Relaxed point defects in BiTaO4 (P-1)

Each is one defect in a periodic cell, named by the atoms that it adds and removes. Nearby atoms may have rearranged, and its site needn't be the most stable one. Unless it was free, the lattice is the bulk crystal's, which may come from another functional.

One O vacancy (Bi12O47Ta12, charge +2), loosely relaxed in r2SCAN:
71
Lattice="-5.6038 -1.6918 7.6245 -6.0509 7.6861 -0.0129 -5.1166 -5.9762 -7.5901" pbc="T T T"
O -9.111 -0.846 -7.207
O -5.438 -5.061 -6.507
Ta -6.823 -3.693 -6.136
O -8.489 -2.917 -5.456
Ta -9.57 -1.266 -5.265
O -10.834 0.315 -5.119
O -8.057 -0.055 -4.922
Bi -10.363 2.298 -4.379
O -6.326 -4.25 -4.168
O -4.243 -1.861 -3.473
O -9.84 -1.662 -3.403
Bi -6.717 -0.585 -2.963
Bi -12.296 -0.614 -2.907
O -8.251 -5.73 -2.737
O -8.738 1.952 -2.709
O -11.507 1.432 -2.589
O -5.975 1.439 -2.613
Ta -7.168 3.086 -2.322
Ta -6.754 -4.613 -2.233
O -7.721 -2.954 -2.093
O -8.186 4.728 -1.987
O -10.593 -3.782 -1.669
O -4.997 -3.804 -1.651
O -5.465 3.877 -1.673
Ta -9.476 -2.261 -1.47
Ta -3.895 -2.274 -1.44
O -2.704 -0.481 -1.373
O -13.902 -0.478 -1.344
O -8.254 -0.464 -1.332
O -5.294 -0.888 -1.161
Bi -9.369 -6.529 -0.966
O -10.859 -0.916 -1.032
Bi -4.156 1.142 -0.914
Bi -9.637 1.178 -0.856
O -7.129 -5.181 -0.389
O -7.655 2.481 -0.399
O -9.094 -2.551 0.383
O -9.614 5.221 0.414
Bi -12.33 -1.486 0.898
Bi -7.007 -1.109 0.905
Bi -7.475 6.59 0.855
O -5.89 0.925 1.079
O -12.005 0.681 1.242
O -2.928 0.549 1.314
O -8.493 0.504 1.417
Ta -7.275 2.315 1.502
Ta -12.839 2.382 1.529
O -11.329 -3.809 1.617
O -11.693 3.814 1.603
O -6.127 3.799 1.654
O -8.619 -4.861 1.937
O -8.985 3.048 2.087
Ta -9.534 -3.126 2.337
Ta -10.008 4.718 2.374
O -10.701 -1.441 2.465
O -5.216 -1.379 2.513
O -8.015 -2.038 2.742
O -8.514 5.834 2.794
Bi -4.497 0.652 2.908
Bi -10.073 0.59 3.028
O -6.854 1.763 3.431
O -12.574 1.929 3.477
O -10.371 4.237 4.188
Bi -6.706 -2.361 4.692
O -8.72 0.222 4.772
O -5.98 -0.315 5.155
Ta -7.183 1.353 5.271
O -8.207 2.999 5.539
Ta -9.941 3.716 6.155
O -11.362 5.068 6.537
O -7.681 0.834 7.197

One Ta vacancy (Bi12O48Ta11, charge -5), loosely relaxed in r2SCAN:
71
Lattice="-5.6038 -1.6918 7.6245 -6.0509 7.6861 -0.0129 -5.1166 -5.9762 -7.5901" pbc="T T T"
O -9.114 -0.819 -7.224
O -5.41 -5.006 -6.516
Ta -6.797 -3.687 -6.12
O -8.546 -2.998 -5.526
Ta -9.527 -1.27 -5.294
O -10.739 0.28 -5.065
O -7.99 -0.213 -4.907
Bi -10.14 2.32 -4.7
O -6.354 -4.189 -4.145
O -4.557 -1.623 -3.507
O -9.783 -1.748 -3.427
Bi -12.288 -0.74 -3.046
Bi -6.545 -0.718 -2.805
O -8.723 2.011 -2.769
O -8.22 -5.754 -2.743
O -11.616 1.239 -2.572
O -5.88 1.407 -2.647
Ta -7.163 3.091 -2.311
Ta -6.636 -4.604 -2.25
O -7.765 4.817 -2.115
O -7.65 -2.962 -2.008
O -10.576 -3.756 -1.681
O -5.33 3.72 -1.628
O -11.044 3.383 -1.471
Ta -9.456 -2.191 -1.44
O -13.866 -0.529 -1.415
O -8.315 -0.494 -1.274
O -2.508 -0.281 -1.19
O -10.928 -0.966 -1.078
Bi -9.938 1.365 -1.004
Bi -9.253 -6.563 -0.937
O -5.486 -0.693 -0.942
Bi -4.228 1.089 -0.924
O -7.321 -5.178 -0.358
O -7.624 2.532 -0.403
O -9.101 -2.568 0.386
O -9.545 5.204 0.539
Bi -7.782 6.477 0.648
Bi -6.992 -1.033 0.819
Bi -12.596 -1.107 0.864
O -11.52 0.992 1.009
O -5.883 0.982 1.148
O -14.107 0.511 1.361
O -2.923 0.506 1.397
O -8.443 0.552 1.452
Ta -12.931 2.301 1.515
Ta -7.32 2.314 1.51
O -11.352 -3.821 1.609
O -11.832 3.83 1.685
O -6.165 3.809 1.677
O -9.035 3.017 2.115
O -8.607 -4.695 2.163
O -10.764 -1.291 2.306
Ta -10.089 4.735 2.254
Ta -9.62 -2.99 2.39
O -5.223 -1.337 2.521
O -8.099 -1.94 2.811
O -8.593 5.789 2.91
Bi -10.113 0.652 3.001
Bi -4.48 0.654 3.011
O -12.447 1.699 3.382
O -6.865 1.824 3.462
O -10.426 4.137 4.202
Bi -6.817 -2.446 4.765
O -8.683 0.201 4.802
O -5.936 -0.281 5.119
Ta -7.139 1.293 5.302
O -8.212 2.96 5.555
Ta -9.971 3.659 6.059
O -11.357 5.014 6.526
O -7.631 0.852 7.214

One Ta vacancy (Bi12O48Ta11, charge -4, atomic moments summing to 0.9 μB), loosely relaxed in r2SCAN:
71
Lattice="-5.6038 -1.6918 7.6245 -6.0509 7.6861 -0.0129 -5.1166 -5.9762 -7.5901" pbc="T T T"
O -9.078 -0.809 -7.183
O -5.417 -5.024 -6.52
Ta -6.802 -3.7 -6.142
O -8.548 -3.026 -5.519
Ta -9.528 -1.302 -5.285
O -10.674 0.275 -5.045
O -7.89 -0.31 -4.816
Bi -10.146 2.338 -4.692
O -6.374 -4.196 -4.156
O -4.763 -1.58 -3.565
O -9.797 -1.775 -3.416
Bi -12.305 -0.727 -3.038
Bi -6.621 -0.674 -2.786
O -8.723 2.041 -2.768
O -8.219 -5.74 -2.723
O -5.9 1.381 -2.661
O -11.625 1.251 -2.559
Ta -6.651 -4.582 -2.258
Ta -7.159 3.123 -2.315
O -7.772 4.836 -2.107
O -7.634 -2.904 -2.045
O -10.571 -3.775 -1.657
O -5.321 3.711 -1.621
Ta -9.487 -2.213 -1.45
O -11.049 3.402 -1.481
O -13.854 -0.53 -1.39
O -8.323 -0.469 -1.337
O -2.505 -0.302 -1.218
O -10.924 -0.98 -1.052
O -5.518 -0.723 -0.959
Bi -9.965 1.438 -1.015
Bi -9.259 -6.566 -0.922
Bi -4.202 1.064 -0.937
O -7.617 2.547 -0.397
O -7.34 -5.125 -0.346
O -9.082 -2.557 0.388
O -9.551 5.199 0.545
Bi -7.779 6.471 0.623
Bi -12.568 -1.088 0.858
Bi -6.962 -1.062 0.867
O -11.532 1.022 0.994
O -5.871 0.966 1.137
O -14.095 0.514 1.399
O -2.937 0.493 1.361
O -11.352 -3.834 1.536
O -8.415 0.54 1.464
Ta -12.944 2.317 1.519
Ta -7.304 2.301 1.498
O -11.832 3.837 1.712
O -6.132 3.791 1.694
O -9.021 3.007 2.117
O -8.633 -4.688 2.191
O -10.727 -1.258 2.236
Ta -9.654 -2.981 2.341
Ta -10.074 4.724 2.259
O -5.232 -1.347 2.527
O -8.127 -1.987 2.853
O -8.594 5.8 2.915
Bi -10.094 0.675 2.971
Bi -4.464 0.65 3.003
O -12.442 1.72 3.391
O -6.845 1.814 3.464
O -10.395 4.135 4.223
Bi -6.775 -2.449 4.751
O -8.689 0.202 4.78
O -5.929 -0.286 5.133
Ta -7.147 1.279 5.291
O -8.196 2.957 5.569
Ta -9.954 3.654 6.078
O -11.342 5.001 6.543
O -7.666 0.822 7.198

One Bi vacancy (Bi11O48Ta12, charge -3), loosely relaxed in r2SCAN:
71
Lattice="-5.6038 -1.6918 7.6245 -6.0509 7.6861 -0.0129 -5.1166 -5.9762 -7.5901" pbc="T T T"
O -9.126 -0.855 -7.197
O -5.469 -5.052 -6.52
Ta -6.829 -3.68 -6.107
O -8.595 -2.992 -5.525
Ta -9.583 -1.307 -5.255
O -10.741 0.353 -5.175
O -8.023 -0.274 -4.821
Bi -10.098 2.33 -4.536
O -6.49 -4.189 -4.187
O -4.299 -1.742 -3.413
O -9.921 -1.649 -3.372
O -8.591 1.86 -2.975
Bi -6.747 -0.659 -2.876
Bi -12.215 -0.565 -2.86
O -8.29 -5.847 -2.741
O -11.599 1.466 -2.668
O -5.966 1.364 -2.49
Ta -7.239 2.955 -2.362
Ta -6.772 -4.689 -2.313
O -7.881 -3.099 -2.161
O -8.266 4.636 -2.094
O -5.134 -3.697 -1.67
O -5.426 3.862 -1.729
O -10.551 -3.847 -1.621
Ta -3.908 -2.302 -1.456
Ta -9.513 -2.18 -1.413
O -2.674 -0.514 -1.377
O -8.181 -0.655 -1.259
O -13.852 -0.493 -1.272
O -5.253 -0.89 -1.059
O -11.072 -1.13 -1.017
Bi -4.137 1.156 -0.943
Bi -9.278 -6.557 -0.836
O -7.201 -5.18 -0.383
O -7.545 2.617 -0.406
O -9.096 -2.506 0.448
O -9.577 5.159 0.395
Bi -12.574 -1.055 0.898
Bi -7.085 -1.082 0.855
Bi -7.47 6.58 0.887
O -5.872 0.959 1.068
O -11.532 0.918 1.156
O -2.925 0.508 1.327
O -14.112 0.551 1.426
Ta -7.315 2.3 1.422
O -8.393 0.53 1.515
Ta -12.862 2.305 1.519
O -11.743 3.842 1.632
O -11.29 -3.868 1.682
O -6.191 3.82 1.728
O -8.545 -4.649 2.114
O -9.01 3.018 2.11
Ta -10.043 4.695 2.344
Ta -9.589 -3.002 2.379
O -10.744 -1.354 2.472
O -5.186 -1.369 2.517
O -8.505 5.788 2.73
O -8.043 -1.924 2.817
Bi -10.059 0.675 2.937
Bi -4.503 0.658 2.933
O -6.795 1.784 3.458
O -12.41 1.896 3.459
O -10.329 4.27 4.192
Bi -6.696 -2.346 4.669
O -8.69 0.235 4.828
O -6.008 -0.351 5.153
Ta -7.122 1.356 5.28
O -8.217 2.977 5.532
Ta -9.943 3.669 6.139
O -11.337 5.044 6.537
O -7.679 0.855 7.222

One interstitial O atom (Bi12O49Ta12, charge -2), loosely relaxed in r2SCAN:
73
Lattice="-5.6038 -1.6918 7.6245 -6.0509 7.6861 -0.0129 -5.1166 -5.9762 -7.5901" pbc="T T T"
O -9.127 -0.76 -7.221
O -5.46 -5.146 -6.538
Ta -6.77 -3.651 -6.123
O -8.372 -2.844 -5.445
Ta -9.58 -1.296 -5.288
O -10.929 0.177 -5.163
O -8.146 -0.052 -4.791
Bi -10.068 2.276 -4.732
O -6.383 -4.272 -4.171
O -9.965 -1.774 -3.465
O -4.003 -1.788 -3.466
Bi -12.354 -0.55 -3.009
Bi -6.709 -0.596 -3.048
O -8.802 2.079 -2.703
O -8.279 -5.676 -2.641
O -6.059 1.414 -2.582
O -11.626 1.417 -2.479
Ta -6.722 -4.616 -2.288
Ta -7.195 3.059 -2.333
O -7.769 -2.95 -2.067
O -8.119 4.77 -1.9
O -10.608 -3.77 -1.653
O -5.014 -3.731 -1.661
O -5.442 3.853 -1.672
Ta -9.516 -2.222 -1.529
Ta -3.865 -2.24 -1.478
O -8.367 -0.441 -1.512
O -13.915 -0.477 -1.412
O -2.659 -0.447 -1.302
O -5.241 -0.857 -1.212
O -10.948 -0.88 -1.143
Bi -9.766 1.169 -0.856
Bi -9.291 -6.561 -0.801
Bi -4.161 1.15 -0.827
O -7.172 -5.102 -0.356
O -7.621 2.511 -0.409
O -9.223 -2.399 0.376
O -3.607 -2.412 0.43
Bi -7.54 6.58 0.79
Bi -12.539 -1.113 0.902
Bi -7.081 -1.234 0.988
O -5.854 0.784 1.116
O -2.923 0.582 1.203
O -8.555 0.656 1.188
O -11.577 0.818 1.179
O -14.084 0.482 1.262
Ta -7.153 2.212 1.439
Ta -12.985 2.343 1.539
O -11.237 3.318 1.517
O -5.875 3.586 1.47
O -11.181 -3.92 1.675
O -8.962 -5.099 1.969
O -7.402 -3.395 2.02
O -8.528 3.406 2.216
Ta -9.409 -3.155 2.284
Ta -10.053 4.533 2.296
O -10.88 -1.57 2.544
O -5.393 -1.597 2.504
O -8.364 -1.366 2.835
O -8.806 6.164 2.835
Bi -9.916 0.339 2.938
Bi -4.29 0.261 2.939
O -6.938 1.654 3.405
O -12.666 1.889 3.463
O -10.414 4.198 4.161
Bi -6.727 -2.311 4.632
O -8.746 0.263 4.97
O -5.988 -0.322 5.137
Ta -7.167 1.329 5.258
O -8.219 3.009 5.509
Ta -9.95 3.69 6.112
O -11.392 5.054 6.478
O -7.617 0.892 7.234

One interstitial Ta atom (Bi12O48Ta13, charge +5), loosely relaxed in r2SCAN:
73
Lattice="-5.6038 -1.6918 7.6245 -6.0509 7.6861 -0.0129 -5.1166 -5.9762 -7.5901" pbc="T T T"
O -9.189 -0.721 -7.183
O -5.479 -5.066 -6.449
Ta -6.856 -3.693 -6.057
O -8.594 -2.927 -5.568
Ta -9.593 -1.297 -5.353
O -10.811 0.345 -4.965
O -8.025 -0.172 -4.795
Bi -10.31 2.469 -4.474
O -6.632 -4.203 -4.115
O -9.86 -1.765 -3.423
O -4.247 -1.714 -3.406
Bi -12.149 -0.556 -3.235
O -8.554 1.937 -2.992
Bi -6.592 -1.085 -2.819
O -6.151 1.341 -2.82
O -8.293 -5.829 -2.655
O -11.551 1.426 -2.561
Ta -6.754 -4.758 -2.251
Ta -7.065 3.165 -2.175
O -8.148 4.72 -2.072
O -7.693 -3.009 -1.905
O -5.005 -3.797 -1.717
O -10.56 -3.826 -1.579
O -5.344 3.809 -1.638
Ta -9.461 -2.289 -1.518
Ta -3.869 -2.319 -1.474
O -8.215 -0.543 -1.371
O -2.671 -0.502 -1.321
O -10.857 -0.867 -1.163
O -13.842 -0.483 -1.242
O -5.308 -0.97 -1.041
Bi -9.545 1.127 -0.957
Bi -9.373 -6.562 -0.846
Bi -4.047 1.123 -0.749
O -7.585 2.494 -0.449
O -13.202 2.424 -0.349
Bi -12.485 -1.501 0.143
O -9.272 -2.392 0.443
O -9.555 5.169 0.384
Bi -6.982 -1.104 0.847
Bi -7.492 6.582 0.837
O -8.452 0.568 1.1
O -5.892 0.9 1.169
O -2.973 0.512 1.28
O -11.787 0.624 1.346
Ta -7.247 2.307 1.521
Ta -12.905 2.363 1.513
O -11.693 3.777 1.64
O -11.304 -3.888 1.736
O -6.194 3.866 1.681
O -14.135 0.594 1.853
O -8.983 3.012 1.988
O -8.447 -4.426 2.121
Ta -9.674 -2.952 2.314
Ta -10.018 4.647 2.281
O -5.238 -1.452 2.547
O -11.022 -1.398 2.595
O -8.552 5.878 2.726
O -8.328 -1.506 2.83
Ta -12.661 -0.223 3.005
Bi -9.587 0.418 2.977
Bi -4.46 0.535 2.981
O -7.077 1.743 3.453
O -12.397 1.792 3.488
O -10.188 4.141 4.16
Bi -6.797 -2.221 4.623
O -8.698 0.255 4.992
O -5.987 -0.274 5.161
Ta -7.163 1.364 5.371
O -8.061 3.098 5.813
Ta -9.959 3.765 6.041
O -11.362 5.078 6.393
O -7.687 0.809 7.259

One interstitial Ta atom (Bi12O48Ta13, charge +6, atomic moments summing to 0.9 μB), loosely relaxed in r2SCAN:
73
Lattice="-5.6038 -1.6918 7.6245 -6.0509 7.6861 -0.0129 -5.1166 -5.9762 -7.5901" pbc="T T T"
O -9.177 -0.759 -7.185
O -5.419 -5.069 -6.415
Ta -6.823 -3.676 -6.06
O -8.534 -2.939 -5.498
Ta -9.591 -1.331 -5.349
O -10.834 0.308 -4.98
O -8.052 -0.155 -4.807
Bi -10.37 2.359 -4.478
O -6.435 -4.204 -4.109
O -9.874 -1.768 -3.428
O -4.251 -1.714 -3.407
Bi -12.177 -0.587 -3.214
O -8.618 1.964 -3.026
Bi -6.594 -1.081 -2.828
O -6.242 1.353 -2.808
O -8.251 -5.806 -2.678
O -11.523 1.421 -2.605
Ta -6.728 -4.742 -2.209
Ta -7.063 3.192 -2.171
O -8.149 4.738 -2.075
O -7.692 -3.013 -1.96
O -4.986 -3.807 -1.678
O -10.556 -3.827 -1.589
O -5.354 3.813 -1.638
Ta -9.463 -2.287 -1.519
Ta -3.871 -2.307 -1.476
O -8.224 -0.543 -1.383
O -2.66 -0.499 -1.305
O -10.866 -0.877 -1.165
O -13.837 -0.494 -1.239
O -5.308 -0.955 -1.051
Bi -9.355 -6.557 -0.869
Bi -9.559 1.112 -0.929
Bi -4.032 1.115 -0.724
O -7.609 2.491 -0.466
O -13.186 2.426 -0.352
Bi -12.479 -1.555 0.141
O -9.273 -2.39 0.437
O -9.547 5.189 0.387
Bi -6.966 -1.105 0.848
Bi -7.527 6.56 0.819
O -8.46 0.564 1.101
O -5.894 0.897 1.162
O -2.942 0.525 1.304
O -11.884 0.607 1.322
Ta -7.255 2.3 1.503
Ta -12.919 2.398 1.533
O -11.699 3.793 1.632
O -11.315 -3.841 1.721
O -6.177 3.842 1.665
O -14.196 0.633 1.871
O -8.985 3.014 1.977
O -8.456 -4.399 2.117
Ta -9.678 -2.924 2.318
Ta -10.017 4.646 2.286
O -5.24 -1.452 2.546
O -11.034 -1.369 2.614
O -8.554 5.871 2.73
O -8.337 -1.485 2.834
Ta -12.689 -0.213 3.001
Bi -9.579 0.433 3
Bi -4.463 0.528 2.992
O -7.094 1.735 3.443
O -12.411 1.799 3.477
O -10.189 4.135 4.16
Bi -6.795 -2.216 4.622
O -8.697 0.251 5.009
O -5.968 -0.27 5.142
Ta -7.152 1.364 5.354
O -8.059 3.083 5.817
Ta -9.96 3.772 6.044
O -11.358 5.081 6.399
O -7.632 0.791 7.27

One interstitial Ta atom (Bi12O48Ta13, charge +4, atomic moments summing to 0.8 μB), loosely relaxed in r2SCAN:
73
Lattice="-5.6038 -1.6918 7.6245 -6.0509 7.6861 -0.0129 -5.1166 -5.9762 -7.5901" pbc="T T T"
O -9.167 -0.794 -7.223
O -5.479 -5.059 -6.484
Ta -6.847 -3.685 -6.055
O -8.56 -2.904 -5.531
Ta -9.602 -1.28 -5.277
O -10.777 0.364 -5.009
O -8.012 -0.174 -4.805
Bi -10.279 2.45 -4.491
O -6.591 -4.234 -4.13
O -9.88 -1.735 -3.416
O -4.236 -1.626 -3.372
Bi -12.217 -0.562 -3.098
O -6.167 1.317 -2.965
O -8.613 1.907 -2.976
Bi -6.615 -0.961 -2.827
O -8.261 -5.856 -2.662
O -11.547 1.431 -2.547
Ta -6.757 -4.726 -2.263
Ta -7.167 3.091 -2.241
O -8.191 4.692 -2.073
O -7.729 -3.01 -1.97
O -10.606 -3.774 -1.657
O -5.027 -3.769 -1.704
O -5.398 3.717 -1.7
Ta -9.456 -2.273 -1.471
Ta -3.874 -2.304 -1.442
O -8.246 -0.528 -1.37
O -13.812 -0.612 -1.298
O -2.633 -0.537 -1.207
O -10.86 -0.855 -1.09
O -5.298 -0.914 -1.039
Bi -9.646 1.095 -0.886
Bi -9.273 -6.66 -0.819
Bi -4.039 1.106 -0.715
O -7.173 -5.222 -0.351
O -7.605 2.495 -0.447
Bi -12.5 -1.74 0.253
O -9.229 -2.479 0.426
O -9.582 5.172 0.407
Bi -6.919 -1.085 0.887
Bi -7.485 6.589 0.851
O -8.457 0.579 1.112
O -5.866 0.94 1.144
O -2.974 0.537 1.311
O -11.59 0.915 1.378
Ta -7.258 2.32 1.495
Ta -12.853 2.456 1.492
O -11.742 3.941 1.603
O -14.118 0.645 1.745
O -6.174 3.848 1.689
O -11.286 -3.89 1.797
O -8.967 3.063 2.058
O -8.433 -4.416 2.178
Ta -9.636 -2.948 2.349
Ta -10.026 4.686 2.343
O -5.234 -1.364 2.548
O -10.943 -1.348 2.457
O -8.288 -1.51 2.779
Ta -12.612 -0.183 2.772
O -8.569 5.874 2.79
Bi -9.531 0.419 3.027
Bi -4.473 0.602 3.027
O -7.076 1.616 3.409
O -12.493 1.808 3.463
O -10.392 4.194 4.174
Bi -6.779 -2.196 4.701
O -8.572 0.025 5.002
O -5.895 -0.289 5.212
Ta -7.152 1.318 5.354
O -8.254 2.933 5.543
Ta -10.016 3.653 6.045
O -11.398 5.018 6.464
O -7.679 0.882 7.267

One interstitial Bi atom (Bi13O48Ta12, charge +5), loosely relaxed in r2SCAN:
73
Lattice="-5.6038 -1.6918 7.6245 -6.0509 7.6861 -0.0129 -5.1166 -5.9762 -7.5901" pbc="T T T"
O -9.167 -0.833 -7.181
O -5.397 -5.123 -6.453
Ta -6.809 -3.814 -6.23
O -8.56 -3.083 -5.577
Ta -9.649 -1.587 -5.413
O -10.898 0.18 -5.054
O -8.181 -0.208 -4.824
Bi -9.368 1.463 -4.658
O -6.552 -4.207 -4.12
Bi -4.496 -3.636 -4.067
O -9.944 -1.809 -3.481
O -4.318 -1.654 -3.458
Bi -12.321 -0.576 -2.987
Bi -6.681 -0.632 -2.904
O -8.71 1.854 -2.754
O -8.31 -5.82 -2.726
O -11.591 1.434 -2.463
O -5.962 1.404 -2.492
Ta -7.112 3.084 -2.264
Ta -6.852 -4.772 -2.187
O -8.308 4.638 -2.186
O -7.754 -2.997 -2.045
O -5.002 -3.688 -1.872
O -5.476 3.914 -1.701
O -10.594 -3.812 -1.639
Ta -9.481 -2.284 -1.632
O -8.302 -0.51 -1.372
O -2.72 -0.499 -1.404
Ta -3.833 -2.18 -1.337
O -13.852 -0.471 -1.262
O -10.899 -0.904 -1.073
O -5.318 -0.897 -1.063
Bi -4.173 1.205 -0.957
Bi -9.461 -6.533 -0.832
Bi -9.778 1.1 -0.79
O -7.679 2.538 -0.449
O -7.247 -5.103 -0.327
O -9.168 -2.437 0.352
O -9.562 5.126 0.426
Bi -12.474 -1.054 0.603
Bi -6.941 -1.058 0.806
Bi -7.437 6.553 0.895
O -11.528 0.942 1.001
O -5.922 0.92 1.056
O -14.096 0.549 1.274
O -2.881 0.49 1.303
O -8.549 0.55 1.295
Ta -7.37 2.236 1.462
Ta -12.857 2.367 1.546
O -6.233 3.807 1.561
O -11.7 3.801 1.665
O -11.102 -4.116 1.884
O -9.034 3 2.13
O -8.464 -4.474 2.18
Ta -9.533 -2.69 2.159
Ta -10.033 4.677 2.401
O -5.229 -1.412 2.472
O -10.861 -1.322 2.456
O -8.072 -1.71 2.795
O -8.543 5.84 2.771
Bi -4.484 0.577 2.92
Bi -10.121 0.704 2.992
O -12.556 1.645 3.406
O -6.854 1.802 3.382
O -10.356 4.27 4.225
Bi -6.707 -2.288 4.61
O -8.75 0.305 4.823
O -6.031 -0.294 5.108
Ta -7.18 1.392 5.216
O -8.208 3.04 5.552
Ta -9.927 3.763 6.147
O -11.355 5.104 6.522
O -7.625 0.881 7.194

One interstitial Bi atom (Bi13O48Ta12, charge +3), loosely relaxed in r2SCAN:
73
Lattice="-5.6038 -1.6918 7.6245 -6.0509 7.6861 -0.0129 -5.1166 -5.9762 -7.5901" pbc="T T T"
O -9.066 -0.847 -7.264
O -5.423 -5.001 -6.439
Ta -6.993 -3.771 -5.961
O -8.659 -2.974 -5.518
Ta -9.555 -1.219 -5.416
O -10.762 0.357 -5.117
O -7.997 -0.191 -4.887
Bi -10.047 2.35 -4.639
O -6.465 -4.117 -4.117
O -9.789 -1.592 -3.456
O -4.235 -1.673 -3.332
Bi -12.151 -0.579 -3.129
Bi -6.704 -0.612 -2.971
O -8.193 -5.828 -2.763
O -8.707 1.853 -2.764
O -11.555 1.445 -2.552
O -6 1.345 -2.454
Ta -6.744 -4.639 -2.255
Ta -7.223 2.986 -2.33
O -8.214 4.671 -2.072
O -7.793 -3.004 -1.977
O -10.719 -3.529 -1.782
O -5.456 3.697 -1.659
O -5.013 -3.813 -1.61
Ta -9.462 -2.012 -1.625
O -13.678 -0.807 -1.459
Ta -3.868 -2.323 -1.389
O -8.233 -0.429 -1.301
O -2.652 -0.544 -1.209
O -10.848 -0.741 -1.086
O -5.27 -0.932 -1.037
Bi -15.049 0.692 -1.011
Bi -4.275 1.074 -0.884
Bi -9.8 1.248 -0.852
O -7.233 -5.197 -0.37
O -7.675 2.576 -0.382
Bi -10.108 -4.558 0.098
O -9.312 -2.519 0.389
O -9.537 5.115 0.445
Bi -7.504 6.592 0.85
Bi -12.501 -1.084 0.919
Bi -6.989 -1.054 0.854
O -5.901 0.938 1.031
O -11.46 0.972 1.138
O -14.074 0.512 1.331
O -2.919 0.538 1.388
O -8.518 0.554 1.361
Ta -12.88 2.32 1.532
Ta -7.293 2.329 1.478
O -11.741 3.801 1.642
O -6.195 3.855 1.717
O -11.304 -3.852 1.758
O -8.612 -4.578 2.033
O -9.004 3.01 2.163
Ta -10.061 4.688 2.362
Ta -9.548 -2.81 2.537
O -5.215 -1.388 2.451
O -10.789 -1.295 2.581
O -8.001 -1.833 2.778
O -8.552 5.804 2.806
Bi -4.593 0.593 3.05
Bi -10.032 0.772 2.963
O -6.824 1.628 3.382
O -12.552 1.779 3.441
O -10.462 4.219 4.203
Bi -6.719 -2.346 4.782
O -8.67 0.02 4.839
O -5.874 -0.319 5.145
Ta -7.234 1.192 5.211
O -8.384 2.731 5.31
Ta -9.962 3.511 6.03
O -11.372 4.89 6.54
O -7.39 0.924 7.27

One interstitial Bi atom (Bi13O48Ta12, charge +4, atomic moments summing to 0.9 μB), loosely relaxed in r2SCAN:
73
Lattice="-5.6038 -1.6918 7.6245 -6.0509 7.6861 -0.0129 -5.1166 -5.9762 -7.5901" pbc="T T T"
O -9.065 -0.845 -7.271
O -5.422 -5.006 -6.425
Ta -6.992 -3.782 -5.957
O -8.659 -2.975 -5.528
Ta -9.555 -1.226 -5.421
O -10.78 0.343 -5.11
O -8.016 -0.158 -4.894
Bi -10.053 2.329 -4.641
O -6.495 -4.142 -4.112
O -9.786 -1.608 -3.46
O -4.245 -1.688 -3.334
Bi -12.136 -0.574 -3.143
Bi -6.708 -0.599 -2.974
O -8.231 -5.813 -2.725
O -8.723 1.854 -2.744
O -11.561 1.452 -2.561
O -5.999 1.36 -2.459
Ta -7.237 2.984 -2.33
Ta -6.722 -4.618 -2.23
O -8.207 4.681 -2.061
O -7.764 -2.981 -1.976
O -10.674 -3.573 -1.774
O -5.467 3.722 -1.667
O -5.01 -3.812 -1.601
Ta -9.448 -2.012 -1.628
O -13.686 -0.766 -1.468
Ta -3.864 -2.313 -1.385
O -8.236 -0.43 -1.294
O -2.655 -0.54 -1.223
O -10.85 -0.756 -1.094
O -5.273 -0.924 -1.043
Bi -15.057 0.711 -1.028
Bi -4.28 1.08 -0.888
Bi -9.799 1.238 -0.844
O -7.237 -5.181 -0.373
O -7.673 2.568 -0.378
Bi -10.096 -4.566 0.118
O -9.318 -2.54 0.384
O -9.538 5.123 0.45
Bi -12.505 -1.095 0.901
Bi -6.975 -1.058 0.856
Bi -7.522 6.583 0.861
O -5.892 0.935 1.041
O -11.487 0.96 1.141
O -14.129 0.508 1.24
O -2.924 0.535 1.374
O -8.513 0.551 1.377
Ta -12.879 2.323 1.53
Ta -7.291 2.328 1.479
O -11.744 3.798 1.643
O -6.196 3.855 1.715
O -11.3 -3.867 1.756
O -8.631 -4.588 2.009
O -8.995 3.015 2.173
Ta -10.061 4.683 2.366
Ta -9.551 -2.813 2.545
O -5.223 -1.392 2.456
O -10.787 -1.303 2.576
O -7.996 -1.849 2.789
O -8.563 5.822 2.812
Bi -4.594 0.591 3.033
Bi -10.034 0.763 2.966
O -6.796 1.623 3.392
O -12.608 1.764 3.428
O -10.461 4.211 4.203
Bi -6.721 -2.358 4.774
O -8.662 0.042 4.837
O -5.853 -0.338 5.164
Ta -7.213 1.196 5.218
O -8.345 2.756 5.338
Ta -9.946 3.505 6.024
O -11.328 4.948 6.54
O -7.353 0.915 7.269
